Relaxed crystal structures

Pt3In (Pm-3m), relaxed in PBE:
{"group": "Pm-3m", "cell": {"a": 4.049}, "sites": [["Pt", "3c", 0, 0.5, 0.5], ["In", "1a", 0, 0, 0]]}

WIr3 (Pm-3m), relaxed in PBE:
{"group": "Pm-3m", "cell": {"a": 3.894}, "sites": [["Ir", "3c", 0, 0.5, 0.5], ["W", "1a", 0, 0, 0]]}

VIr3 (Pm-3m), relaxed in PBE:
{"group": "Pm-3m", "cell": {"a": 3.834}, "sites": [["Ir", "3c", 0, 0.5, 0.5], ["V", "1a", 0, 0, 0]]}

Re3Os (Pm-3m), relaxed in PBE:
{"group": "Pm-3m", "cell": {"a": 3.898}, "sites": [["Re", "3c", 0, 0.5, 0.5], ["Os", "1a", 0, 0, 0]]}
